Relaxed crystal structures

CsKSi2 (C2/c), relaxed in r2SCAN+rVV10:
{"group": "C2/c", "cell": {"a": 14.296, "b": 6.953, "c": 13.101, "beta": 120.69}, "sites": [["Cs", "8f", 0.3579, 0.6881, 0.3551], ["K", "8f", 0.6417, 0.9255, 0.4508], ["Si", "8f", 0.4448, 0.2117, 0.2982], ["Si", "8f", 0.5831, 0.4495, 0.3459]]}

Cs2GeSi (C2/c), relaxed in r2SCAN+rVV10:
{"group": "C2/c", "cell": {"a": 14.394, "b": 7.307, "c": 13.133, "beta": 115.88}, "sites": [["Cs", "8f", 0.3584, 0.664, 0.3516], ["Cs", "8f", 0.6438, 0.9183, 0.4673], ["Ge", "8f", 0.4351, 0.1847, 0.2951], ["Si", "8f", 0.5731, 0.4185, 0.3431]]}

CsSi (I-42m), relaxed in r2SCAN+rVV10:
{"group": "I-42m", "cell": {"a": 7.094, "c": 13.114}, "sites": [["Cs", "8i", 0.3147, 0.3147, 0.8498], ["Si", "8i", 0.1199, 0.1199, 0.0657]]}

CsSi (P-43n), relaxed in r2SCAN+rVV10:
{"group": "P-43n", "cell": {"a": 13.45}, "sites": [["Cs", "8e", 0.1681, 0.1681, 0.1681], ["Cs", "24i", 0.0653, 0.1437, 0.6639], ["Si", "8e", 0.4366, 0.4366, 0.4366], ["Si", "24i", 0.0598, 0.4325, 0.6874]]}

CsSi (P42/nmc), relaxed in r2SCAN+rVV10:
{"group": "P4_2/nmc", "origin": 2, "cell": {"a": 9.161, "c": 7.237}, "sites": [["Cs", "8g", 0.25, 0.0391, 0.1431], ["Si", "8g", 0.25, 0.6162, 0.6361]]}

NaSi (P42/nmc), relaxed in r2SCAN+rVV10:
{"group": "P4_2/nmc", "origin": 2, "cell": {"a": 7.662, "c": 6.336}, "sites": [["Na", "8g", 0.25, 0.0312, 0.1435], ["Si", "8g", 0.25, 0.5893, 0.6218]]}
